Relaxed structures from a DFT study of interstitial O in amorphous In-Ga-Zn oxide (In:Ga:Zn = 2:1:3)

They can include metastable forms and reference structures, such as a clean host or a free molecule. Learned potentials proposed many of the starting structures, and made any amorphous part.

A periodic cell (Ga12In24O91Zn36), relaxed in r2SCAN:
163
Lattice="12.5641 0 0 0 12.5641 0 0 0 12.5641" pbc="T T T"
In 9.778 1.571 0.145
Zn 5.58 7.06 0.148
O 2.741 1.943 0.159
Zn 3.99 9.727 0.24
O 8.601 10.169 0.167
O 6.413 5.331 0.334
O 0.926 6.889 0.406
O 10.331 5.617 0.571
O 5.784 2.122 0.702
O 3.923 11.816 0.654
O 0.621 0.257 0.83
Ga 0.874 2.085 0.816
O 3.443 4.614 0.78
In 0.303 8.828 0.779
Zn 2.699 6.411 0.852
O 3.958 7.886 0.904
O 8.629 3.155 1.134
Zn 1.965 11.536 1.062
O 11.525 2.516 1.221
O 7.047 8.003 1.293
In 5.364 4.02 1.52
Ga 11.57 12.24 1.494
Zn 6.36 9.72 1.729
O 11.655 10.374 1.673
O 6.858 11.64 1.709
O 9.767 0.203 1.828
Zn 8.741 11.129 1.928
Zn 6.612 0.997 2.004
Ga 10.567 6.079 2.327
O 11.391 7.777 2.395
O 1.328 2.585 2.607
Zn 2.475 4.131 2.63
Zn 4.263 11.823 2.568
O 1.56 8.717 2.729
O 4.716 9.883 2.72
O 2.477 6.06 2.868
Ga 8.436 3.591 2.969
O 8.959 5.633 3.003
In 7.207 6.722 3.029
In 3.707 7.944 3.048
O 2.311 11.689 3.008
Zn 11.913 3.246 3.067
O 6.74 4.349 3.145
O 11.982 5.195 3.099
O 5.165 6.486 3.107
Ga 10.904 9.414 3.122
O 7.846 1.712 3.298
In 0.659 6.849 3.342
O 11.88 0.245 3.393
O 4.194 3.488 3.392
O 9.161 9.904 3.352
Zn 9.922 1.211 3.516
O 5.282 0.525 3.561
O 10.04 3.153 3.939
In 1.277 0.735 3.967
Zn 5.179 4.968 4.286
In 1.594 10.063 4.331
Ga 4.563 1.989 4.407
O 11.897 10.051 4.561
Zn 5.008 10.201 4.639
In 7.296 0.281 4.739
O 7.041 7.988 4.766
O 6.857 10.747 4.825
O 0.259 2.529 4.916
O 9.405 0.124 5.042
O 3.409 8.942 4.962
Ga 8.328 9.352 4.972
O 9.826 7.998 5.084
Zn 11.199 11.871 5.054
O 2.934 1.562 5.197
O 0.231 7.427 5.289
O 1.65 5.073 5.462
O 5.978 2.225 5.573
O 1.37 11.683 5.566
O 7.871 5.429 5.708
Zn 1.972 3.187 5.833
Zn 10.331 3.492 5.86
Zn 11.464 8.67 5.945
Ga 9.347 6.499 6.021
O 5.12 5.456 6.104
Ga 0.104 5.802 6.119
O 12.191 2.826 6.244
O 10.835 5.407 6.406
O 4.484 11.126 6.373
In 7.137 3.724 6.525
Zn 3.242 5.586 6.549
In 6.477 7.003 6.644
Zn 2.996 12.557 6.607
O 8.541 10.058 6.721
O 7.384 0.137 6.863
O 11.327 12.47 6.931
Zn 9.389 0.608 7.034
O 8.98 2.74 7.016
In 6.591 10.759 7.098
In 3.703 9.284 7.16
O 1.624 9.351 7.332
Zn 5.987 1.225 7.373
O 2.863 3.858 7.49
O 8.485 7.364 7.458
In 0.296 11.088 7.523
O 5.733 8.789 7.561
Zn 12.355 1.46 7.678
O 11.443 9.426 7.679
O 1.486 0.31 7.834
O 0.438 6.245 7.913
O 3.228 7.113 7.868
O 4.258 0.796 8.008
O 6.197 2.984 8.247
Ga 1.462 7.734 8.209
In 9.402 9.259 8.419
O 12.108 3.709 8.712
O 6.238 5.992 8.735
In 4.048 2.703 8.818
Zn 1.41 4.243 8.807
In 11.132 5.585 8.864
O 9.314 0.843 9.04
O 9.136 4.883 9.035
O 6.425 11.286 9.224
O 3.824 10.052 9.272
In 9.165 2.849 9.356
O 10.401 7.568 9.431
Zn 4.548 12.051 9.45
In 8.148 6.711 9.452
O 12.233 1.131 9.638
In 4.168 6.188 9.61
Zn 1.574 0.752 9.723
Zn 6.428 4.308 9.693
O 0.16 10.833 9.695
O 2.231 2.593 9.842
Zn 11.853 9 9.79
Zn 8.156 12.069 9.81
In 5.744 9.276 9.942
O 9.723 10.813 9.872
O 1.18 8.211 9.97
O 7.767 8.733 9.972
Zn 11.098 12.251 10.062
O 2.251 5.448 10.241
O 4.574 4.172 10.293
In 2.025 10.218 10.392
Zn 12.149 2.841 10.468
O 2.848 12.205 10.646
O 5.045 1.165 10.762
O 7.526 3.299 10.893
O 11.771 5.643 10.87
O 4.984 7.542 10.879
Zn 0.893 6.549 11.077
O 10.275 3.005 11.218
In 2.775 3.739 11.549
O 8.552 6.654 11.515
O 7.825 0.519 11.65
Ga 6.543 1.871 11.596
Zn 10.558 7.022 11.584
O 11.377 8.819 11.787
Zn 10.266 10.453 11.837
Ga 3.737 0.625 12.004
O 0.677 3.439 12.044
O 5.766 9.999 11.996
Zn 7.982 8.468 12.08
O 10.838 12.331 12.084
Zn 7.05 11.412 12.28
In 8.383 4.773 12.437
Zn 11.544 4.28 12.515
O 1.957 9.927 12.486

A periodic cell (Ga12In24O91Zn36), relaxed in HSE06:
163
Lattice="12.5641 0 0 0 12.5641 0 0 0 12.5641" pbc="T T T"
In 9.797 1.575 0.148
O 2.74 1.944 0.148
Zn 5.569 7.064 0.158
Zn 3.977 9.724 0.234
O 8.601 10.163 0.169
O 6.399 5.326 0.331
O 0.934 6.913 0.407
O 10.312 5.61 0.568
O 3.916 11.822 0.65
O 5.807 2.135 0.708
O 0.615 0.266 0.829
Ga 0.874 2.091 0.816
O 3.445 4.612 0.776
In 0.305 8.837 0.77
Zn 2.696 6.413 0.873
O 3.952 7.892 0.923
O 8.642 3.159 1.124
Zn 1.961 11.548 1.054
O 11.528 2.518 1.215
O 7.041 8.002 1.296
In 5.363 4.018 1.515
Ga 11.575 12.244 1.502
Zn 6.345 9.719 1.729
O 11.664 10.377 1.672
O 6.869 11.633 1.718
O 9.776 0.204 1.822
Zn 8.753 11.122 1.927
Zn 6.61 0.992 2.01
Ga 10.558 6.081 2.318
O 11.383 7.777 2.393
O 1.325 2.588 2.606
Zn 2.489 4.13 2.622
Zn 4.255 11.822 2.564
O 1.553 8.72 2.731
O 4.712 9.886 2.735
O 2.466 6.068 2.881
Ga 8.433 3.588 2.956
O 8.945 5.646 2.987
In 7.205 6.735 3.029
O 2.303 11.702 3.003
Zn 11.918 3.256 3.058
O 6.742 4.352 3.125
O 11.981 5.206 3.072
O 5.171 6.509 3.116
In 3.702 7.947 3.058
Ga 10.912 9.415 3.116
O 7.841 1.706 3.308
In 0.648 6.857 3.331
O 11.885 0.252 3.395
O 4.204 3.492 3.389
O 9.173 9.904 3.364
Zn 9.913 1.211 3.515
O 5.283 0.521 3.566
O 10.036 3.158 3.923
In 1.276 0.738 3.966
Zn 5.194 4.979 4.281
In 1.597 10.074 4.311
Ga 4.57 1.992 4.4
O 11.903 10.046 4.552
In 7.303 0.259 4.731
Zn 5.013 10.188 4.653
O 7.061 7.972 4.773
O 6.863 10.737 4.836
O 0.264 2.52 4.946
O 9.402 0.122 5.04
O 3.395 8.95 4.96
Ga 8.336 9.341 4.982
Zn 11.202 11.867 5.049
O 9.822 7.994 5.108
O 2.939 1.564 5.182
O 0.227 7.423 5.271
O 1.637 5.074 5.493
O 1.365 11.679 5.549
O 5.974 2.249 5.568
O 7.869 5.415 5.732
Zn 1.979 3.19 5.833
Zn 10.331 3.503 5.848
Zn 11.469 8.671 5.937
Ga 9.339 6.495 6.035
O 5.106 5.499 6.091
Ga 0.1 5.822 6.132
O 12.162 2.766 6.219
O 10.836 5.41 6.397
O 4.486 11.116 6.386
In 7.161 3.704 6.528
Zn 3.239 5.596 6.561
Zn 2.998 12.553 6.597
In 6.477 7 6.652
O 8.528 10.041 6.738
O 7.362 0.13 6.842
O 11.322 12.428 6.933
Zn 9.379 0.608 7.029
O 8.988 2.745 7.013
In 6.59 10.752 7.101
In 3.704 9.286 7.167
Zn 5.973 1.234 7.349
O 1.638 9.352 7.351
O 2.87 3.857 7.492
O 8.475 7.353 7.467
O 5.722 8.786 7.545
In 0.296 11.065 7.521
Zn 12.356 1.41 7.654
O 11.443 9.415 7.681
O 1.488 0.275 7.822
O 0.418 6.282 7.917
O 3.228 7.111 7.897
O 4.255 0.807 8.015
O 6.192 2.991 8.232
Ga 1.471 7.739 8.228
In 9.405 9.253 8.422
O 12.131 3.745 8.723
In 4.049 2.712 8.809
Zn 1.429 4.253 8.817
O 6.243 5.997 8.755
In 11.139 5.589 8.886
O 9.297 0.862 9.029
O 9.152 4.88 9.051
O 6.429 11.274 9.216
O 3.827 10.044 9.284
In 9.168 2.853 9.371
O 10.391 7.567 9.43
Zn 4.557 12.054 9.45
In 8.153 6.706 9.453
O 12.239 1.128 9.613
In 4.178 6.19 9.624
Zn 1.585 0.755 9.699
Zn 6.419 4.296 9.691
O 0.172 10.831 9.687
O 2.247 2.592 9.841
Zn 11.853 9.001 9.797
Zn 8.166 12.073 9.809
In 5.743 9.275 9.947
O 9.729 10.808 9.864
O 1.18 8.222 9.979
O 7.756 8.724 9.967
Zn 11.117 12.247 10.07
O 4.564 4.169 10.282
O 2.265 5.453 10.258
In 2.026 10.225 10.386
Zn 12.161 2.833 10.45
O 2.847 12.204 10.64
O 5.056 1.152 10.781
O 7.529 3.299 10.896
O 11.773 5.657 10.881
O 4.98 7.548 10.881
Zn 0.898 6.555 11.082
O 10.291 2.979 11.208
In 2.771 3.735 11.548
O 8.543 6.648 11.512
O 7.822 0.511 11.647
Ga 6.552 1.867 11.603
Zn 10.55 7.023 11.588
O 11.374 8.821 11.793
Zn 10.258 10.457 11.834
Ga 3.73 0.624 11.994
O 0.679 3.433 12.039
O 5.76 9.996 11.998
Zn 7.966 8.469 12.075
O 10.836 12.336 12.082
Zn 7.05 11.408 12.296
Zn 11.53 4.273 12.497
In 8.362 4.786 12.453
O 1.95 9.938 12.474

A periodic cell (Ga12In24O91Zn36, charge -1, net moment 1 μB), relaxed in r2SCAN:
163
Lattice="12.5641 0 0 0 12.5641 0 0 0 12.5641" pbc="T T T"
O 8.609 10.135 0.125
In 9.867 1.591 0.188
Zn 12.168 5.019 0.228
Zn 5.538 6.959 0.157
O 2.745 1.984 0.313
Zn 3.99 9.702 0.287
O 10.351 5.7 0.434
O 0.851 6.806 0.364
O 3.682 4.802 0.557
O 6.591 5.375 0.576
O 5.765 2.107 0.734
O 3.892 11.807 0.728
In 0.25 8.839 0.764
O 0.687 0.25 0.859
Zn 2.656 6.348 0.885
O 3.919 7.851 0.922
Ga 0.896 2.103 1.025
O 8.649 3.115 1.121
Zn 1.94 11.465 1.141
O 6.991 8.039 1.29
O 11.562 2.173 1.45
In 5.329 4.015 1.54
Ga 11.63 12.367 1.611
O 11.701 10.442 1.712
O 6.871 11.584 1.706
Zn 6.343 9.719 1.829
O 9.785 0.149 1.862
Zn 8.771 11.091 1.872
Zn 6.57 0.921 1.991
Ga 10.462 6.155 2.199
O 11.334 7.825 2.362
O 12.034 5.188 2.5
O 1.511 8.713 2.713
O 4.651 9.873 2.728
Zn 4.175 11.821 2.654
O 1.248 2.611 2.89
Ga 8.375 3.498 2.934
O 2.409 6.04 2.866
In 7.159 6.648 2.922
O 8.948 5.634 2.966
Zn 11.813 3.315 3.137
In 3.673 7.901 3.056
Ga 10.927 9.48 3.138
O 2.247 11.714 3.096
O 6.724 4.281 3.184
O 5.123 6.438 3.167
In 0.568 6.853 3.229
O 7.822 1.619 3.267
O 4.163 3.464 3.42
O 9.177 9.923 3.363
Zn 9.921 1.177 3.541
Zn 2.3 4.18 3.456
O 11.888 0.225 3.558
O 5.288 0.486 3.573
O 9.929 3.128 3.903
In 1.236 0.786 4.218
Zn 5.21 4.904 4.32
In 1.597 10.062 4.349
Ga 4.603 1.966 4.419
O 11.933 9.968 4.623
Zn 4.994 10.157 4.649
In 7.309 0.225 4.736
O 7.044 7.946 4.71
O 6.84 10.701 4.808
O 3.395 8.905 4.952
Ga 8.331 9.308 4.954
O 9.414 0.103 5.085
O 9.832 7.985 5.093
O 12.109 3.817 5.175
O 0.162 7.084 5.218
Zn 11.188 11.815 5.167
O 3.051 1.474 5.283
O 1.98 4.824 5.406
O 6.022 2.218 5.576
O 7.904 5.412 5.711
O 1.385 11.624 5.666
Zn 10.31 3.566 5.845
Zn 11.553 8.477 5.935
O 0.474 1.988 6.002
Ga 0.166 5.404 5.992
Ga 9.336 6.516 6.062
Zn 2.094 2.982 6.214
O 5.241 5.332 6.151
O 4.477 11.075 6.389
In 7.142 3.732 6.554
Zn 3.375 5.473 6.619
O 10.759 5.496 6.62
In 6.48 6.994 6.6
O 8.526 10.044 6.698
Zn 3.011 12.491 6.701
O 7.363 0.104 6.858
O 9.033 2.74 7.003
O 11.312 12.416 7.05
Zn 9.376 0.604 7.05
In 6.575 10.73 7.101
O 1.585 9.21 7.196
In 3.679 9.24 7.165
Zn 5.971 1.216 7.351
O 8.432 7.393 7.461
O 5.713 8.755 7.545
In 0.301 11.007 7.545
O 11.448 9.34 7.638
O 2.999 3.839 7.7
Zn 12.413 1.419 7.764
O 0.577 6.019 7.783
O 3.282 7.052 7.854
O 1.547 0.137 8.008
O 4.283 0.759 8.068
Ga 1.467 7.593 8.081
O 6.28 2.92 8.291
In 9.396 9.254 8.394
O 12.135 3.627 8.7
O 6.23 5.964 8.721
In 11.142 5.532 8.781
Zn 1.423 4.203 8.891
O 9.276 0.815 9.042
In 4.111 2.592 9.025
O 9.121 4.863 9.105
O 6.386 11.254 9.22
O 3.78 10.02 9.264
In 9.121 2.818 9.365
In 8.121 6.704 9.433
O 10.395 7.541 9.403
Zn 4.522 12.008 9.512
In 4.187 6.124 9.622
O 12.216 1.199 9.736
Zn 6.452 4.297 9.686
Zn 11.848 8.975 9.739
O 0.135 10.792 9.712
O 1.192 8.198 9.825
O 9.716 10.803 9.839
Zn 8.119 12.034 9.823
Zn 1.515 0.727 9.863
In 5.718 9.237 9.937
O 2.228 2.553 9.974
O 7.749 8.732 9.957
Zn 11.029 12.316 10.034
O 2.277 5.425 10.278
O 4.622 4.147 10.356
In 2.005 10.21 10.403
Zn 12.053 2.962 10.62
O 2.841 12.18 10.736
O 4.972 1.192 10.818
O 11.87 5.685 10.776
O 7.486 3.278 10.926
O 4.996 7.488 10.891
Zn 0.966 6.648 10.963
O 10.18 3.003 11.215
Zn 10.517 7.032 11.44
O 8.496 6.639 11.484
O 7.745 0.456 11.623
Ga 6.522 1.848 11.63
In 2.763 3.736 11.633
O 11.38 8.82 11.757
Zn 10.281 10.489 11.815
O 5.685 10.014 11.942
Ga 3.683 0.634 12.103
Zn 7.951 8.435 12.084
O 10.826 12.355 12.054
O 0.651 3.506 12.253
Zn 7.014 11.353 12.276
In 8.491 4.704 12.364
O 1.937 9.877 12.495

A periodic cell (Ga12In24O91Zn36, charge -1, net moment 1 μB), relaxed in HSE06:
163
Lattice="12.5641 0 0 0 12.5641 0 0 0 12.5641" pbc="T T T"
O 8.618 10.124 0.126
In 9.95 1.617 0.215
Zn 12.159 5.017 0.203
Zn 5.536 6.964 0.162
O 2.721 1.962 0.298
Zn 3.965 9.685 0.279
O 10.347 5.69 0.44
O 0.855 6.816 0.372
O 6.556 5.339 0.498
O 3.646 4.757 0.587
O 5.789 2.106 0.731
O 3.881 11.811 0.712
In 0.247 8.84 0.761
O 0.643 0.254 0.875
Zn 2.657 6.336 0.905
O 3.914 7.841 0.94
Ga 0.893 2.108 1.038
O 8.68 3.117 1.117
Zn 1.932 11.489 1.115
O 6.993 8.02 1.296
O 11.579 2.213 1.489
In 5.334 4.005 1.515
O 11.709 10.436 1.737
O 6.895 11.574 1.714
Ga 11.66 12.347 1.729
Zn 6.332 9.712 1.81
O 9.827 0.148 1.869
Zn 8.797 11.088 1.862
Zn 6.58 0.913 1.991
Ga 10.469 6.15 2.198
O 11.334 7.821 2.362
O 12.037 5.202 2.528
Zn 4.173 11.822 2.633
O 1.503 8.717 2.712
O 4.654 9.875 2.733
O 1.271 2.605 2.9
Ga 8.379 3.504 2.923
O 8.938 5.655 2.944
O 2.412 6.059 2.884
In 7.17 6.68 2.952
O 6.731 4.294 3.139
In 3.674 7.905 3.063
O 2.243 11.726 3.082
Zn 11.829 3.335 3.171
O 5.143 6.471 3.185
In 0.571 6.862 3.229
Ga 10.929 9.459 3.151
O 7.823 1.615 3.276
O 4.186 3.468 3.42
O 9.187 9.923 3.374
Zn 2.326 4.186 3.451
O 11.908 0.237 3.601
O 5.291 0.482 3.572
Zn 9.897 1.193 3.553
O 9.921 3.145 3.911
In 1.263 0.789 4.22
Zn 5.24 4.912 4.305
In 1.599 10.076 4.325
Ga 4.619 1.968 4.41
O 11.94 9.961 4.621
In 7.311 0.206 4.731
O 7.068 7.939 4.731
Zn 4.996 10.149 4.656
O 6.843 10.696 4.818
O 3.38 8.915 4.942
Ga 8.339 9.31 4.966
O 9.409 0.1 5.084
O 9.833 7.988 5.113
O 12.122 3.794 5.223
O 0.157 7.066 5.207
Zn 11.186 11.806 5.179
O 3.068 1.475 5.276
O 1.989 4.827 5.409
O 6.026 2.244 5.569
O 1.385 11.619 5.648
O 7.912 5.401 5.727
Zn 10.291 3.595 5.852
Zn 11.568 8.469 5.934
O 0.49 2.008 5.979
Ga 0.177 5.401 6.001
O 5.248 5.354 6.139
Ga 9.331 6.52 6.076
Zn 2.122 2.99 6.201
O 4.477 11.061 6.397
In 7.149 3.732 6.57
Zn 3.388 5.47 6.628
O 10.757 5.505 6.627
In 6.484 6.991 6.613
O 8.51 10.031 6.714
Zn 3.018 12.483 6.693
O 7.338 0.096 6.841
Zn 9.36 0.618 7.043
O 9.024 2.747 7.015
In 6.569 10.72 7.103
O 11.314 12.399 7.051
O 1.601 9.204 7.213
In 3.68 9.236 7.166
Zn 5.962 1.233 7.331
O 8.424 7.384 7.473
O 5.701 8.747 7.521
In 0.306 10.994 7.547
O 11.451 9.338 7.635
Zn 12.427 1.385 7.73
O 3.002 3.836 7.706
O 0.576 6.036 7.779
O 3.287 7.042 7.874
O 1.554 0.111 7.989
O 4.283 0.77 8.067
Ga 1.482 7.591 8.096
O 6.261 2.931 8.282
In 9.401 9.243 8.388
O 12.148 3.666 8.715
O 6.238 5.962 8.745
In 11.145 5.54 8.789
Zn 1.436 4.221 8.898
O 9.259 0.83 9.031
In 4.103 2.592 9.029
O 9.133 4.862 9.117
O 6.369 11.229 9.206
O 3.781 10.004 9.272
In 9.128 2.824 9.389
In 8.126 6.697 9.44
O 10.391 7.548 9.396
Zn 4.514 12.003 9.493
In 4.192 6.12 9.635
O 12.221 1.201 9.692
Zn 6.44 4.283 9.699
Zn 11.852 8.983 9.742
O 0.157 10.784 9.697
Zn 1.514 0.717 9.835
O 1.195 8.198 9.83
O 9.699 10.794 9.805
Zn 8.104 12.031 9.812
In 5.711 9.23 9.95
O 2.231 2.549 9.976
O 7.729 8.713 9.962
Zn 10.963 12.375 9.996
O 2.288 5.425 10.297
O 4.608 4.144 10.353
In 2.004 10.205 10.393
Zn 12.069 2.948 10.597
O 2.837 12.17 10.724
O 4.951 1.212 10.815
O 11.87 5.715 10.778
O 7.496 3.261 10.924
O 4.976 7.492 10.891
Zn 0.977 6.653 10.972
O 10.202 2.989 11.211
Zn 10.519 7.04 11.442
O 8.509 6.631 11.484
O 7.678 0.413 11.573
Ga 6.517 1.835 11.618
In 2.753 3.724 11.635
O 11.38 8.836 11.764
Zn 10.27 10.517 11.785
O 5.683 9.98 11.966
O 10.76 12.393 11.981
Ga 3.671 0.631 12.08
Zn 7.947 8.43 12.081
O 0.648 3.498 12.253
Zn 7.009 11.331 12.289
In 8.478 4.707 12.376
O 1.926 9.88 12.485

A periodic cell (Ga12In24O91Zn36, charge -2), relaxed in r2SCAN:
163
Lattice="12.5641 0 0 0 12.5641 0 0 0 12.5641" pbc="T T T"
Zn 12.132 5.039 0.124
O 8.574 10.178 0.095
In 9.819 1.577 0.153
Zn 5.505 6.985 0.217
O 10.229 5.706 0.332
O 0.89 6.857 0.33
O 2.751 2.022 0.352
O 3.767 4.872 0.431
Zn 4.12 9.725 0.498
O 0.716 0.229 0.813
O 5.741 2.197 0.794
O 6.613 5.473 0.767
In 0.292 8.847 0.781
O 3.934 11.876 0.792
Zn 2.642 6.332 0.892
Ga 0.889 2.09 1.005
O 3.91 7.836 0.985
O 8.629 3.112 1.098
Zn 1.973 11.462 1.182
O 11.558 2.104 1.387
O 6.969 8.167 1.471
Ga 11.635 12.384 1.553
In 5.267 4.104 1.667
O 11.676 10.437 1.689
O 9.775 0.144 1.832
Zn 8.816 11.075 1.822
O 6.902 11.657 1.838
Zn 6.551 1.03 2.045
Ga 10.433 6.126 2.1
O 12.056 5.202 2.161
O 11.298 7.784 2.355
Zn 6.527 9.779 2.426
O 1.478 8.65 2.724
O 4.582 9.883 2.713
Zn 4.166 11.874 2.721
O 1.216 2.603 2.884
Ga 8.451 3.493 2.919
O 8.975 5.553 2.946
O 2.355 5.985 2.855
In 7.14 6.553 2.882
Zn 11.82 3.407 2.982
O 5.087 6.258 3.101
In 3.67 7.789 3.111
Ga 10.912 9.45 3.102
O 2.236 11.712 3.131
In 0.493 6.76 3.248
O 6.771 4.207 3.27
O 9.149 9.858 3.321
O 7.807 1.624 3.378
O 11.886 0.178 3.517
Zn 9.948 1.102 3.537
O 4.139 3.462 3.478
Zn 2.263 4.158 3.55
O 5.283 0.51 3.699
O 10.021 3.008 3.824
In 1.179 0.791 4.248
In 1.558 10.006 4.341
Ga 4.581 1.998 4.536
Zn 5.315 4.812 4.471
O 6.784 10.487 4.52
In 7.366 12.513 4.547
O 11.905 9.94 4.588
O 12.004 4.502 4.71
O 7.072 7.814 4.684
Zn 4.854 10.157 4.673
Ga 8.336 9.181 4.935
O 3.366 8.855 4.969
O 9.425 12.496 5.022
O 9.841 7.945 5.1
Zn 11.229 11.74 5.136
O 0.321 7.294 5.232
O 2.974 1.504 5.337
O 1.92 4.841 5.455
O 5.853 2.577 5.744
Zn 10.992 3.209 5.685
O 1.371 11.586 5.666
O 7.912 5.359 5.767
O 0.208 2.055 5.916
Ga 0.131 5.607 5.993
Zn 11.532 8.492 5.956
O 5.018 5.672 6.074
Ga 9.359 6.456 6.078
Zn 1.858 3.003 6.21
In 7.733 3.418 6.263
O 4.472 11.072 6.384
O 7.258 0.118 6.642
In 6.486 6.96 6.639
O 8.443 10.041 6.634
Zn 3.262 5.504 6.675
Zn 3.026 12.493 6.688
O 9.557 2.575 6.807
O 10.862 5.707 6.756
Zn 9.408 0.489 6.99
O 11.32 12.304 7.022
In 6.537 10.766 7.144
O 1.608 9.236 7.243
In 3.693 9.206 7.196
Zn 6.059 1.388 7.36
O 8.438 7.382 7.45
O 5.724 8.788 7.536
In 0.341 10.984 7.573
Zn 12.418 1.333 7.681
O 2.888 3.782 7.682
O 11.429 9.335 7.669
O 0.644 6.055 7.819
O 1.605 0.144 8.008
O 3.281 7.093 7.955
O 4.399 0.776 8.056
Ga 1.476 7.636 8.143
O 7.088 2.832 8.215
In 9.352 9.256 8.367
O 6.222 5.979 8.715
O 12.127 3.689 8.751
In 11.118 5.562 8.838
Zn 1.381 4.29 8.894
O 9.222 0.752 8.972
In 3.882 2.495 9.013
O 9.117 4.868 9.166
O 6.391 11.306 9.218
In 9.068 2.782 9.307
O 3.797 10.048 9.277
Zn 6.463 4.191 9.433
In 8.097 6.723 9.45
O 10.345 7.581 9.46
O 12.171 1.164 9.634
In 4.236 6.107 9.645
Zn 4.549 12.034 9.564
O 0.191 10.813 9.733
Zn 11.827 9.016 9.768
O 9.71 10.789 9.837
Zn 1.43 0.64 9.894
O 1.186 8.244 9.874
O 7.726 8.777 9.856
Zn 8.105 12.032 9.906
O 2.109 2.513 10.042
In 5.711 9.246 9.956
Zn 10.957 12.328 9.988
O 4.641 4.05 10.145
O 2.314 5.419 10.301
In 2.05 10.202 10.472
Zn 12.041 2.903 10.581
O 11.878 5.775 10.8
O 2.845 12.203 10.762
O 4.952 1.215 10.856
O 5.034 7.472 10.928
O 7.394 3.362 10.965
Zn 1.009 6.674 10.967
O 10.156 2.902 11.133
O 8.344 6.731 11.52
Zn 10.448 7.096 11.451
In 2.729 3.736 11.641
O 7.688 0.483 11.684
Ga 6.485 1.916 11.68
O 11.385 8.842 11.784
Zn 10.275 10.482 11.808
O 5.65 10.064 11.91
O 10.817 12.351 12.026
Ga 3.669 0.658 12.139
O 0.624 3.484 12.22
Zn 7.839 8.47 12.229
In 8.377 4.737 12.35
Zn 6.922 11.379 12.412
O 1.992 9.89 12.553

A periodic cell (Ga12In24O91Zn36, charge -2), relaxed in HSE06:
163
Lattice="12.5641 0 0 0 12.5641 0 0 0 12.5641" pbc="T T T"
Zn 12.123 5.04 0.133
O 8.582 10.173 0.08
In 9.902 1.604 0.176
Zn 5.506 7.006 0.23
O 2.725 2.003 0.342
O 10.228 5.705 0.342
O 0.891 6.871 0.341
O 3.736 4.831 0.46
Zn 4.101 9.728 0.499
O 0.672 0.234 0.829
O 5.759 2.2 0.795
O 6.595 5.468 0.759
In 0.285 8.86 0.766
O 3.913 11.886 0.786
Zn 2.647 6.33 0.903
Ga 0.884 2.098 1.025
O 3.902 7.839 0.999
O 8.654 3.111 1.092
Zn 1.96 11.484 1.164
O 11.572 2.145 1.427
O 6.966 8.163 1.459
In 5.272 4.092 1.655
O 11.686 10.436 1.713
Ga 11.668 12.368 1.678
O 9.823 0.14 1.829
Zn 8.839 11.078 1.798
O 6.923 11.646 1.828
Zn 6.556 1.012 2.038
Ga 10.432 6.134 2.103
O 12.055 5.225 2.193
O 11.291 7.789 2.351
Zn 6.528 9.781 2.425
O 1.47 8.674 2.711
O 4.585 9.894 2.718
Zn 4.153 11.88 2.712
O 1.235 2.599 2.898
Ga 8.449 3.493 2.911
O 8.958 5.568 2.917
O 2.358 6.009 2.867
In 7.138 6.566 2.876
Zn 11.829 3.427 3.017
O 5.097 6.289 3.112
In 3.671 7.8 3.112
Ga 10.908 9.438 3.113
O 2.223 11.727 3.125
O 6.772 4.205 3.245
In 0.503 6.795 3.222
O 9.149 9.859 3.315
O 7.814 1.6 3.366
Zn 9.913 1.109 3.544
O 4.158 3.466 3.48
Zn 2.283 4.171 3.548
O 11.901 0.19 3.566
O 5.284 0.51 3.691
O 10.008 3.015 3.821
In 1.2 0.796 4.269
In 1.556 10.021 4.321
Ga 4.602 2.004 4.532
Zn 5.326 4.829 4.453
O 6.789 10.493 4.518
O 11.906 9.936 4.588
In 7.358 12.515 4.56
O 7.079 7.811 4.683
Zn 4.865 10.142 4.681
O 12.002 4.466 4.763
Ga 8.334 9.183 4.932
O 3.355 8.864 4.954
O 9.416 12.491 5.023
O 9.834 7.952 5.102
O 0.315 7.28 5.201
Zn 11.219 11.727 5.152
O 2.998 1.503 5.334
O 1.935 4.84 5.452
O 5.895 2.556 5.729
Zn 10.985 3.175 5.698
O 1.373 11.573 5.66
O 7.929 5.358 5.773
O 0.234 2.032 5.914
Ga 0.14 5.613 5.99
Zn 11.538 8.476 5.952
O 5.045 5.648 6.085
Ga 9.358 6.47 6.089
Zn 1.871 3.007 6.2
In 7.73 3.443 6.305
O 4.475 11.058 6.392
O 7.244 0.092 6.642
In 6.488 6.958 6.638
O 8.429 10.021 6.64
Zn 3.282 5.489 6.681
Zn 3.039 12.49 6.684
O 9.536 2.567 6.794
O 10.879 5.777 6.771
Zn 9.404 0.499 6.987
O 11.32 12.277 7.034
In 6.535 10.746 7.147
In 3.693 9.203 7.196
O 1.624 9.219 7.252
Zn 6.067 1.385 7.356
O 8.425 7.379 7.456
O 5.713 8.777 7.503
In 0.349 10.959 7.573
Zn 12.45 1.279 7.656
O 2.886 3.772 7.69
O 11.431 9.326 7.667
O 0.668 6.06 7.803
O 1.618 0.108 8.001
O 3.298 7.079 7.968
O 4.405 0.797 8.066
O 7.082 2.835 8.227
Ga 1.5 7.626 8.156
In 9.351 9.245 8.362
O 6.228 5.981 8.731
O 12.139 3.73 8.756
In 11.114 5.569 8.839
Zn 1.391 4.32 8.892
O 9.195 0.777 8.968
In 3.863 2.495 9.028
O 9.12 4.864 9.148
O 6.373 11.282 9.204
O 3.799 10.022 9.279
In 9.042 2.792 9.351
Zn 6.453 4.191 9.446
In 8.1 6.717 9.451
O 10.334 7.584 9.458
O 12.177 1.168 9.596
Zn 4.544 12.03 9.553
In 4.242 6.103 9.657
O 0.227 10.797 9.716
Zn 11.835 9.02 9.762
O 9.69 10.789 9.789
Zn 1.422 0.617 9.882
O 1.193 8.232 9.876
O 7.707 8.758 9.86
Zn 8.082 12.032 9.897
Zn 10.876 12.404 9.945
In 5.704 9.236 9.966
O 2.105 2.502 10.058
O 4.631 4.052 10.133
O 2.324 5.419 10.322
In 2.058 10.187 10.463
Zn 12.052 2.903 10.551
O 11.873 5.789 10.801
O 2.846 12.187 10.754
O 4.928 1.237 10.859
O 5.029 7.466 10.931
O 7.396 3.363 10.979
Zn 1.008 6.669 10.977
O 10.174 2.897 11.13
Zn 10.455 7.099 11.448
O 8.355 6.714 11.515
O 7.623 0.452 11.643
In 2.707 3.727 11.65
Ga 6.477 1.909 11.675
O 11.381 8.863 11.781
Zn 10.264 10.516 11.761
O 5.624 10.059 11.903
O 10.746 12.393 11.939
Ga 3.653 0.656 12.121
O 0.616 3.486 12.231
Zn 7.854 8.466 12.215
In 8.366 4.746 12.377
Zn 6.912 11.357 12.412
O 1.979 9.899 12.542
